Relaxed structures from a DFT study of Si substituting for Ti at the coherent interface of C54 TiSi2(001) with O-terminated α-quartz SiO2(0001)

They can include metastable forms and reference structures, such as a clean host or a free molecule. Learned potentials proposed many of the starting structures, and made any amorphous part.

A slab (O36Si54Ti18), relaxed in r2SCAN with the first 18 atoms held:
108
Lattice="7.1153 4.1324 0 -7.1577 4.1324 0 0 0 37.04" pbc="T T F"
Si -4.676 4.954 15.169
Si 0.068 4.98 15.175
Si 4.831 4.99 15.181
O -5.15 3.595 15.866
O -0.385 3.609 15.864
O 4.371 3.619 15.863
O 2.377 1.972 16.343
O -2.396 1.996 16.363
O -0.05 6.122 16.351
Ti -0.74 3.095 17.642
Ti 4.021 3.1 17.641
Ti 1.616 7.224 17.646
Si -3.191 1.908 17.869
Si 1.578 1.91 17.852
Si -0.834 6.043 17.862
Si -0.539 0.388 18.054
Si -2.941 4.523 18.057
Si 1.821 4.516 18.051
O -0.46 1.626 6.484
O -2.867 5.771 6.49
O 1.906 5.769 6.485
O -0.685 2.887 7.467
O 4.075 2.897 7.477
O 1.681 7.029 7.47
Si -0.059 1.503 8.044
Si -2.461 5.641 8.049
Si 2.304 5.643 8.046
O 1.448 1.466 8.559
O -0.952 5.593 8.556
O 3.809 5.601 8.564
O -0.91 0.631 9.104
O -3.312 4.772 9.11
O 1.449 4.772 9.103
Si -4.79 4.983 9.724
Si -0.027 4.979 9.719
Si 4.731 4.978 9.724
O -5.327 3.571 10.29
O -0.557 3.563 10.283
O 4.191 3.567 10.291
O -2.35 1.845 10.998
O 2.394 1.853 10.997
O -0.002 5.98 10.993
Si -1.419 3.036 11.55
Si 3.327 3.039 11.557
Si 0.925 7.171 11.554
O 0.026 0.048 12.189
O -2.357 4.185 12.176
O 2.395 4.187 12.193
O -0.421 2.543 12.723
O 4.322 2.537 12.728
O 1.924 6.676 12.724
Si 0.103 1.161 13.361
Si -2.298 5.288 13.354
Si 2.457 5.299 13.365
O 1.61 1.321 13.904
O -0.797 5.472 13.904
O 3.959 5.484 13.915
O -3.165 4.829 14.638
O 1.584 4.86 14.65
O -0.771 0.735 14.65
Ti -4.343 5.243 20.009
Ti 0.416 5.243 20.003
Ti 5.174 5.244 20.009
Si -4.335 2.51 20.065
Si 0.424 2.506 20.055
Si -1.962 3.815 20.088
Si 2.795 3.817 20.088
Si -1.978 6.641 20.062
Si 0.396 7.95 20.086
Ti 0.438 1.107 22.199
Si -1.912 2.489 22.203
Si 2.848 2.488 22.203
Si -4.373 3.849 22.185
Si 0.391 3.848 22.175
Si 5.143 3.851 22.183
Ti -1.967 5.24 22.204
Ti 2.795 5.239 22.206
Si 0.444 6.62 22.199
Si -0.797 1.76 24.328
Ti -3.148 3.171 24.336
Ti 1.609 3.159 24.328
Si -5.493 4.578 24.331
Si -0.733 4.566 24.304
Si 4.023 4.575 24.336
Si -3.195 5.904 24.339
Si 1.567 5.906 24.328
Ti -0.786 7.312 24.327
Ti -0.783 3.184 26.434
Si 1.661 4.542 26.45
Si -0.792 5.909 26.438
Si -0.712 0.42 26.503
Si 1.627 1.776 26.506
Ti 4.027 3.165 26.466
Si -3.145 4.564 26.513
Si 3.974 5.928 26.508
Ti 1.609 7.302 26.459
Si 0.361 2.57 28.494
Si 2.849 3.901 28.572
Si -1.947 4.005 28.595
Ti 0.444 5.181 28.583
Si 2.756 6.494 28.61
Si -1.795 6.571 28.57
Si 0.379 7.867 28.604
Ti -1.905 1.194 28.698
Ti -4.397 5.186 28.738
Si 0.308 1.149 30.351
Si -3.142 3.189 30.382
Si 1.523 3.308 30.412

A slab (O36Si54Ti18), relaxed in r2SCAN with the first 18 atoms held:
108
Lattice="7.1153 4.1324 0 -7.1577 4.1324 0 0 0 37.04" pbc="T T F"
Si -4.676 4.954 15.169
Si 0.068 4.98 15.175
Si 4.831 4.99 15.181
O -5.15 3.595 15.866
O -0.385 3.609 15.864
O 4.371 3.619 15.863
O 2.377 1.972 16.343
O -2.396 1.996 16.363
O -0.05 6.122 16.351
Ti -0.74 3.095 17.642
Ti 4.021 3.1 17.641
Ti 1.616 7.224 17.646
Si -3.191 1.908 17.869
Si 1.578 1.91 17.852
Si -0.834 6.043 17.862
Si -0.539 0.388 18.054
Si -2.941 4.523 18.057
Si 1.821 4.516 18.051
O -2.298 4.838 6.362
O 1.545 5.465 6.648
O -2.585 6.389 6.767
O 0.104 8.078 6.868
Si 0.695 6.703 7.347
O -0.482 2.561 7.376
Si 0.138 1.244 7.866
Si -2.115 5.317 7.886
Si 2.46 5.365 8.06
O 4.02 5.174 8.279
O 1.692 1.284 8.43
O -0.523 5.69 8.368
O 1.873 6.861 8.47
O 1.682 4.408 9.132
O -0.654 0.572 9.183
O -2.997 4.924 9.153
Si 4.952 4.953 9.626
Si 0.293 4.935 9.745
Si -4.567 5.071 9.699
O -0.559 3.734 10.298
O 4.454 3.634 10.396
O -4.92 3.816 10.642
O -2.364 2.008 10.719
O 2.476 2.111 10.807
O 0.335 6.094 10.837
Si -1.447 3.089 11.484
Si 3.43 3.154 11.542
Si 1.112 7.29 11.603
O 0.046 0.044 12.18
O -2.375 4.204 12.178
O 2.465 4.297 12.153
O -0.471 2.511 12.64
O 4.295 2.552 12.772
O 1.906 6.724 12.886
Si 0.094 1.17 13.34
Si -2.307 5.297 13.365
Si 2.464 5.319 13.404
O 1.601 1.339 13.903
O -0.793 5.462 13.895
O 3.972 5.499 13.922
O -0.774 0.749 14.636
O -3.162 4.825 14.649
O 1.587 4.81 14.659
Ti -4.344 5.244 20.007
Ti 0.415 5.243 20.004
Ti 5.173 5.243 20.009
Si -4.335 2.51 20.064
Si 0.424 2.506 20.056
Si -1.962 3.816 20.087
Si 2.794 3.817 20.088
Si -1.978 6.639 20.061
Si 0.396 7.95 20.087
Ti 0.436 1.11 22.204
Si -1.915 2.489 22.199
Si 2.849 2.487 22.2
Si 0.387 3.849 22.178
Si 5.144 3.849 22.182
Si -4.375 3.85 22.182
Ti -1.965 5.238 22.205
Ti 2.793 5.24 22.206
Si 0.444 6.62 22.2
Si -0.795 1.785 24.329
Ti -3.152 3.176 24.327
Ti 1.614 3.164 24.326
Si -5.495 4.577 24.332
Si -0.736 4.558 24.325
Si 4.024 4.578 24.328
Si -3.195 5.898 24.336
Si 1.56 5.898 24.333
Ti -0.79 7.302 24.326
Si -0.739 0.427 26.457
Si 1.629 1.786 26.504
Ti -0.763 3.172 26.491
Ti 4.019 3.168 26.458
Si 1.641 4.522 26.472
Si -3.154 4.556 26.505
Si -0.787 5.915 26.459
Si 3.95 5.951 26.473
Ti 1.571 7.308 26.459
Ti -1.974 1.194 28.635
Si 0.443 2.35 28.585
Si 2.849 3.927 28.559
Si -1.968 3.99 28.587
Ti 0.449 5.146 28.635
Si 2.744 6.545 28.557
Si -1.821 6.583 28.575
Si 0.252 8.023 28.576
Ti -4.342 5.236 28.741
Si -3.131 3.112 30.368
Si 1.606 3.226 30.367

A slab (O36Si53Ti19, net moment 4.6 μB), relaxed in r2SCAN with the first 18 atoms held:
108
Lattice="7.1153 4.1324 0 -7.1577 4.1324 0 0 0 37.04" pbc="T T F"
Si -4.676 4.954 15.169
Si 0.068 4.98 15.175
Si 4.831 4.99 15.181
O -5.15 3.595 15.866
O -0.385 3.609 15.864
O 4.371 3.619 15.863
O 2.377 1.972 16.343
O -2.396 1.996 16.363
O -0.05 6.122 16.351
Ti -0.74 3.095 17.642
Ti 4.021 3.1 17.641
Ti 1.616 7.224 17.646
Si -3.191 1.908 17.869
Si 1.578 1.91 17.852
Si -0.834 6.043 17.862
Si -0.539 0.388 18.054
Si -2.941 4.523 18.057
Si 1.821 4.516 18.051
O -2.897 3.869 6.346
O -2.207 5.051 6.373
O -0.152 1.13 6.455
O 2.154 4.72 6.578
O 1.638 6.895 7.516
O -1.009 3.038 7.91
Si -2.015 4.345 7.926
Si -0.126 1.663 8.002
Si 2.282 5.495 7.998
O 1.425 1.626 8.509
O 3.811 5.524 8.523
O -1.054 5.425 8.702
O -3.375 4.481 8.832
O -0.871 0.726 9.109
O 1.473 4.84 9.25
Si -4.749 4.964 9.536
Si 4.768 5.017 9.714
Si -0.01 5.003 9.845
O -5.396 3.64 10.223
O 4.295 3.617 10.334
O -0.407 3.59 10.524
O 2.591 1.802 10.842
O -2.364 1.926 10.967
O -0.052 6.074 11.052
Si 3.378 3.027 11.508
Si 0.943 7.238 11.524
Si -1.427 3.046 11.631
O 0.059 0.098 12.221
O 2.394 4.138 12.174
O -2.394 4.196 12.215
O 1.962 6.677 12.669
O 4.298 2.552 12.764
O -0.534 2.536 12.884
Si 2.457 5.283 13.312
Si 0.089 1.163 13.415
Si -2.312 5.308 13.369
O 1.604 1.347 13.932
O -0.815 5.488 13.934
O 3.954 5.459 13.916
O 1.576 4.877 14.624
O -0.753 0.693 14.722
O -3.158 4.837 14.677
Ti -4.343 5.243 20.012
Ti 0.414 5.242 20.009
Ti 5.173 5.243 20.012
Si -4.335 2.508 20.067
Si 0.426 2.505 20.06
Si -1.964 3.817 20.089
Si 2.793 3.819 20.092
Si -1.977 6.642 20.064
Si 0.394 7.95 20.088
Ti 0.444 1.104 22.207
Si -1.912 2.486 22.2
Si 2.848 2.49 22.208
Si -4.375 3.847 22.187
Si 0.395 3.846 22.177
Si 5.144 3.854 22.182
Ti -1.967 5.242 22.208
Ti 2.793 5.241 22.213
Si 0.448 6.62 22.202
Si -0.797 1.753 24.318
Ti -3.144 3.181 24.329
Ti 1.608 3.161 24.332
Si -0.732 4.568 24.307
Si 4.021 4.566 24.337
Si -3.198 5.905 24.349
Ti -0.788 7.299 24.321
Si -5.49 4.561 24.354
Si 1.569 5.926 24.352
Si -0.681 0.406 26.449
Ti -0.796 3.183 26.416
Si -0.795 5.894 26.44
Si 1.63 1.784 26.5
Ti 4.01 3.17 26.49
Si -3.142 4.559 26.521
Si 1.632 4.55 26.458
Si 3.935 5.934 26.453
Ti 1.603 7.306 26.554
Ti -1.909 1.15 28.511
Si 0.355 2.499 28.462
Si -1.921 4.013 28.596
Si 2.782 3.954 28.578
Ti 0.45 5.211 28.61
Si -1.784 6.582 28.569
Ti -4.37 5.262 28.713
Si 2.832 6.479 28.68
Si 0.332 7.978 28.772
Si -2.783 2.836 30.421
Si 1.569 3.126 30.38
Ti -0.32 1.444 30.554

A slab (O36Si54Ti18), relaxed in r2SCAN with the first 18 atoms held:
108
Lattice="7.1153 4.1324 0 -7.1577 4.1324 0 0 0 37.04" pbc="T T F"
Si -4.676 4.954 15.169
Si 0.068 4.98 15.175
Si 4.831 4.99 15.181
O -5.15 3.595 15.866
O -0.385 3.609 15.864
O 4.371 3.619 15.863
O 2.377 1.972 16.343
O -2.396 1.996 16.363
O -0.05 6.122 16.351
Ti -0.74 3.095 17.642
Ti 4.021 3.1 17.641
Ti 1.616 7.224 17.646
Si -3.191 1.908 17.869
Si 1.578 1.91 17.852
Si -0.834 6.043 17.862
Si -0.539 0.388 18.054
Si -2.941 4.523 18.057
Si 1.821 4.516 18.051
O -0.461 1.627 6.483
O -2.863 5.768 6.489
O 1.908 5.766 6.484
O -0.684 2.888 7.468
O 4.08 2.897 7.474
O 1.684 7.027 7.467
Si -0.057 1.502 8.043
Si -2.458 5.641 8.049
Si 2.306 5.641 8.045
O 1.45 1.463 8.554
O -0.949 5.593 8.556
O 3.812 5.598 8.562
O -0.908 0.631 9.103
O -3.31 4.773 9.11
O 1.451 4.772 9.103
Si -4.788 4.984 9.723
Si -0.024 4.979 9.719
Si 4.734 4.977 9.723
O -5.325 3.572 10.29
O -0.554 3.563 10.283
O 4.195 3.566 10.291
O -2.348 1.846 10.996
O 2.393 1.856 10.993
O 0 5.981 10.993
Si -1.418 3.036 11.55
Si 3.328 3.04 11.556
Si 0.926 7.172 11.554
O 0.028 0.051 12.187
O -2.356 4.186 12.173
O 2.397 4.191 12.189
O -0.422 2.543 12.724
O 4.318 2.536 12.729
O 1.924 6.678 12.726
Si 0.103 1.161 13.361
Si -2.299 5.288 13.354
Si 2.458 5.3 13.364
O 1.61 1.32 13.904
O -0.797 5.472 13.904
O 3.959 5.483 13.914
O -3.165 4.827 14.637
O 1.583 4.859 14.648
O -0.771 0.734 14.65
Ti -4.343 5.244 20.006
Ti 0.415 5.243 20.003
Ti 5.174 5.244 20.008
Si -4.337 2.51 20.063
Si 0.424 2.508 20.058
Si -1.961 3.816 20.088
Si 2.797 3.816 20.087
Si -1.978 6.643 20.061
Si 0.396 7.949 20.087
Ti 0.437 1.108 22.201
Si -1.911 2.489 22.201
Si 2.846 2.489 22.201
Si -4.37 3.85 22.182
Si 0.387 3.848 22.179
Si 5.145 3.849 22.181
Ti -1.963 5.24 22.202
Ti 2.794 5.24 22.201
Si 0.446 6.62 22.199
Si -0.791 1.767 24.33
Ti -3.146 3.171 24.33
Ti 1.612 3.171 24.329
Si -5.493 4.577 24.325
Si -0.735 4.577 24.325
Si 4.022 4.577 24.325
Si -3.191 5.899 24.33
Si 1.566 5.899 24.329
Ti -0.788 7.303 24.329
Ti -0.76 3.173 26.441
Ti 3.998 3.173 26.441
Ti 1.598 7.305 26.441
Si 1.621 1.796 26.492
Si -3.141 4.547 26.491
Si 1.618 4.547 26.491
Si 6.375 4.547 26.491
Si -0.78 5.929 26.492
Si 3.978 5.928 26.493
Si 0.421 2.405 28.549
Si -1.979 6.539 28.55
Si -6.7 3.935 28.55
Si -1.943 3.936 28.55
Si 2.816 3.934 28.55
Si 2.778 6.537 28.55
Ti -4.34 5.236 28.748
Ti 0.418 5.235 28.748
Ti 5.176 5.236 28.748
Si -3.14 3.17 30.369
Si 1.618 3.17 30.369
Si -0.782 7.303 30.37

A slab (O36Si54Ti18), relaxed in r2SCAN with the first 18 atoms held:
108
Lattice="7.1153 4.1324 0 -7.1577 4.1324 0 0 0 37.04" pbc="T T F"
Si -4.676 4.954 15.169
Si 0.068 4.98 15.175
Si 4.831 4.99 15.181
O -5.15 3.595 15.866
O -0.385 3.609 15.864
O 4.371 3.619 15.863
O 2.377 1.972 16.343
O -2.396 1.996 16.363
O -0.05 6.122 16.351
Ti -0.74 3.095 17.642
Ti 4.021 3.1 17.641
Ti 1.616 7.224 17.646
Si -3.191 1.908 17.869
Si 1.578 1.91 17.852
Si -0.834 6.043 17.862
Si -0.539 0.388 18.054
Si -2.941 4.523 18.057
Si 1.821 4.516 18.051
O -0.46 1.628 6.487
O -2.863 5.77 6.493
O 1.909 5.768 6.488
O -0.681 2.888 7.471
O 4.081 2.899 7.478
O 1.685 7.028 7.473
Si -0.056 1.503 8.047
Si 2.308 5.642 8.049
Si -2.456 5.643 8.053
O 1.452 1.463 8.558
O -0.947 5.595 8.559
O 3.814 5.6 8.566
O -0.906 0.632 9.108
O -3.308 4.777 9.116
O 1.453 4.771 9.106
Si -4.787 4.985 9.727
Si -0.023 4.981 9.722
Si 4.736 4.979 9.728
O -5.321 3.573 10.294
O -0.554 3.565 10.286
O 4.197 3.567 10.295
O -2.347 1.847 11.001
O 2.391 1.86 10.996
O 0.002 5.983 10.995
Si -1.418 3.039 11.553
Si 3.327 3.042 11.559
Si 0.927 7.174 11.557
O 0.027 0.055 12.186
O -2.357 4.19 12.173
O 2.396 4.196 12.188
O -0.422 2.547 12.728
O 4.316 2.539 12.734
O 1.922 6.681 12.732
Si 0.103 1.163 13.362
Si -2.299 5.29 13.356
Si 2.457 5.302 13.366
O 1.61 1.321 13.904
O -0.797 5.473 13.904
O 3.96 5.485 13.915
O -3.164 4.827 14.639
O 1.584 4.858 14.65
O -0.771 0.734 14.651
Ti -4.345 5.243 20.006
Ti 0.413 5.242 20.004
Ti 5.174 5.243 20.008
Si -4.338 2.507 20.06
Si 0.425 2.506 20.055
Si -1.965 3.814 20.088
Si 2.795 3.818 20.086
Si -1.979 6.641 20.062
Si 0.395 7.95 20.089
Ti 0.43 1.112 22.203
Si -1.908 2.488 22.203
Si 2.84 2.489 22.193
Si -4.37 3.849 22.174
Si 0.377 3.848 22.179
Si 5.143 3.852 22.184
Ti -1.963 5.235 22.204
Ti 2.791 5.239 22.204
Si 0.442 6.617 22.202
Si -0.8 1.783 24.349
Ti -3.154 3.171 24.319
Ti 1.61 3.169 24.318
Si -5.506 4.559 24.313
Si -0.736 4.559 24.344
Si 4.02 4.582 24.328
Si -3.189 5.915 24.318
Si 1.558 5.892 24.331
Ti -0.792 7.302 24.326
Si 1.638 1.771 26.438
Ti 3.999 3.18 26.436
Si -3.167 4.571 26.438
Ti 1.587 7.295 26.436
Si -0.706 0.415 26.485
Si -3.149 1.819 26.484
Ti -0.765 3.172 26.516
Si 1.621 4.521 26.483
Si -0.825 5.927 26.485
Ti -1.956 1.193 28.636
Si 0.456 2.022 28.557
Si 2.837 3.982 28.586
Si -1.988 4.321 28.561
Ti 0.425 5.146 28.636
Si 2.75 6.491 28.584
Si -1.911 6.744 28.613
Si 0.338 7.862 28.613
Ti -4.347 5.233 28.69
Si -0.766 3.169 30.215
Si 1.667 3.023 30.373
Si -3.2 3.317 30.375
